Relaxed structures: amorphous Fe40Co30Zr20Cr10

A learned potential made each cell by melting and quenching, and DFT then relaxed it at 0 K.

A cell of the glass, with its volume free (30 Co, 10 Cr, 40 Fe and 20 Zr atoms), relaxed in r2SCAN:
100
Lattice="11.1412 0 0 0 11.1412 0 0 0 11.1412" pbc="T T T"
Fe 7.577 8.327 0.047
Fe 10.157 8.92 0.128
Co 3.914 6.006 0.161
Zr 8.273 10.887 0.594
Fe 5.627 9.716 0.653
Co 9.273 4.602 0.845
Zr 0.792 6.556 0.842
Co 3.203 8.292 0.82
Cr 0.19 0.308 0.91
Zr 7.124 2.751 0.893
Fe 0.305 3.421 1.072
Cr 2.691 4.043 1.068
Fe 4.3 2.265 1.448
Zr 3.122 10.857 1.38
Fe 5.101 4.587 1.8
Co 0.556 9.022 1.926
Fe 5.892 0.534 2.063
Zr 5.462 7.452 2.135
Zr 9.034 7.468 2.118
Fe 1.918 1.954 2.255
Fe 3.07 6.038 2.517
Fe 7.366 5.229 2.576
Fe 9.82 10.288 2.709
Co 7.348 9.593 2.921
Fe 8.095 0.9 3.027
Fe 10.079 5.048 2.968
Co 4.859 9.769 3.114
Zr 10.522 2.125 3.164
Fe 1.321 4.406 3.166
Co 8.339 3.343 3.286
Fe 6.045 2.714 3.428
Co 1.116 11.066 3.392
Co 3.937 1.114 3.511
Fe 3.56 3.44 3.539
Zr 2.482 8.595 3.558
Fe 0.377 6.893 3.676
Co 7.033 7.089 4.101
Fe 11.01 9.238 4.41
Fe 6.164 0.334 4.457
Zr 5.198 5.343 4.462
Fe 2.532 6.102 4.773
Fe 8.484 10.418 5.029
Co 10.529 0.362 5.129
Co 4.401 7.871 5.121
Zr 1.762 1.794 5.224
Co 8.089 1.779 5.162
Fe 6.329 9.166 5.16
Cr 3.772 10.611 5.202
Zr 9.081 7.695 5.274
Zr 8.026 4.622 5.443
Zr 0.106 4.812 5.5
Cr 3.011 4.064 5.852
Fe 1.405 10.287 5.914
Zr 5.192 2.249 6.076
Fe 10.126 2.511 6.167
Zr 0.953 7.673 6.514
Fe 6.546 6.937 6.577
Co 6.997 0.435 6.767
Co 5.653 4.6 6.948
Cr 3.919 6.384 6.938
Co 3.146 9.004 6.999
Co 10.289 9.577 7.026
Fe 5.125 10.448 7.111
Fe 9.237 0.46 7.221
Co 7.635 9.242 7.16
Co 2.94 0.604 7.436
Co 0.443 0.766 7.412
Co 7.97 2.886 7.378
Co 1.913 5.428 7.511
Cr 1.075 3.197 7.777
Fe 9.842 4.58 7.782
Co 9.282 7.117 7.791
Co 5.162 8.242 7.942
Fe 3.679 3.568 8.165
Fe 7.611 5.351 8.196
Cr 1.328 10.005 8.424
Fe 4.761 1.447 8.624
Cr 10.178 2.214 8.72
Co 0.223 6.1 8.777
Co 6.21 3.449 8.944
Fe 7.167 7.563 8.946
Fe 5.06 5.833 8.998
Co 10.988 8.337 9.188
Fe 8.836 9.401 9.2
Zr 7.562 1.143 9.262
Zr 2.599 7.399 9.347
Co 6.464 9.909 9.404
Zr 3.856 10.147 9.555
Fe 10.535 11.105 9.654
Fe 8.535 3.782 9.771
Fe 2.242 4.691 9.856
Zr 2.063 1.8 10.049
Cr 10.967 4.244 10.109
Fe 9.347 6.616 10.203
Co 5.221 7.842 10.419
Cr 4.533 3.591 10.532
Fe 1.358 9.516 10.812
Fe 5.321 0.911 10.892
Zr 6.841 5.635 11.004
Co 9.669 2.092 11.119

A cell of the glass, with its volume free (30 Co, 10 Cr, 40 Fe and 20 Zr atoms), relaxed in r2SCAN:
100
Lattice="11.1478 0 0 0 11.1478 0 0 0 11.1478" pbc="T T T"
Co 7.47 4.025 0.005
Fe 6.125 6.09 0.047
Fe 10.732 7.075 0.137
Co 9.17 1.884 0.269
Fe 0.275 2.609 0.438
Fe 3.645 5.716 0.472
Fe 4.329 7.972 0.513
Zr 2.839 3.321 0.805
Co 11.019 0.296 0.92
Zr 7.335 8.304 1.109
Zr 9.852 4.548 1.221
Cr 5.521 10.333 1.179
Co 4.006 1.153 1.324
Co 10.073 9.175 1.253
Zr 2.331 9.665 1.401
Co 5.403 3.681 1.601
Fe 1.229 5.614 1.622
Fe 8.388 11.129 1.843
Fe 7.836 2.686 2.162
Co 5.185 6.593 2.313
Co 9.4 6.886 2.278
Co 2.755 7.262 2.443
Cr 10.174 2.027 2.609
Co 6.129 1.232 2.679
Zr 7.298 5.372 2.707
Zr 1.727 1.079 2.877
Fe 1.094 3.539 2.905
Fe 4.597 8.765 2.895
Cr 10.756 10.578 3.203
Zr 0.31 7.835 3.348
Co 8.694 9.111 3.283
Fe 4.204 11.031 3.395
Fe 4.061 2.316 3.485
Zr 3.639 4.912 3.482
Fe 6.59 10.184 3.475
Co 6.188 3.213 4.019
Zr 10.456 4.852 4.236
Co 6.504 7.871 4.198
Fe 2.254 9.69 4.29
Co 8.463 3.488 4.403
Zr 8.57 0.789 4.571
Fe 8.694 7.058 4.626
Fe 11.062 2.035 4.96
Zr 3.749 7.484 5.046
Fe 1.989 3.294 5.14
Fe 1.507 5.914 5.071
Fe 5.807 0.939 5.176
Co 4.93 9.739 5.304
Co 0.467 10.962 5.344
Co 4.491 3.259 5.627
Cr 9.852 9.166 5.55
Zr 3.08 0.678 5.836
Zr 6.177 5.693 5.805
Fe 7.346 9.673 5.754
Co 1.244 8.194 5.891
Fe 10.572 6.735 6.242
Cr 7.011 3.163 6.433
Cr 3.184 5.203 6.59
Fe 8.851 4.994 6.654
Fe 9.502 2.488 6.836
Fe 7.519 0.909 7.015
Fe 8.208 7.434 7.025
Co 5.918 8.156 7.054
Zr 0.401 4.317 7.23
Fe 3.461 9.009 7.217
Cr 9.957 0.073 7.345
Fe 0.785 1.528 7.298
Cr 1.266 10.023 7.405
Fe 5.032 1.86 7.466
Fe 2.845 2.89 7.489
Fe 4.985 4.141 7.919
Co 10.401 8.556 7.852
Zr 5.546 10.634 7.945
Fe 8.238 9.729 8.193
Zr 1.228 7.041 8.545
Fe 2.655 0.4 8.598
Co 9.613 6.215 8.643
Fe 7.13 5.17 8.713
Zr 4.501 6.637 8.798
Co 6.756 2.691 8.884
Co 8.344 0.981 9.135
Fe 2.839 4.639 9.33
Fe 7.192 7.567 9.256
Cr 1.471 2.674 9.45
Zr 9.467 3.579 9.414
Co 2.851 9.117 9.54
Co 10.766 1.123 9.562
Fe 4.044 2.125 9.617
Fe 5.267 8.839 9.815
Co 9.291 8.39 9.908
Zr 0.391 9.737 10.024
Co 7.06 10.05 10.244
Fe 5.189 4.108 10.344
Co 0.665 4.953 10.374
Cr 4.169 10.827 10.531
Co 8.488 6.169 10.826
Fe 9.163 10.694 10.754
Fe 1.959 0.811 10.97
Zr 6.488 1.47 11.137
Co 1.987 7.396 11.147
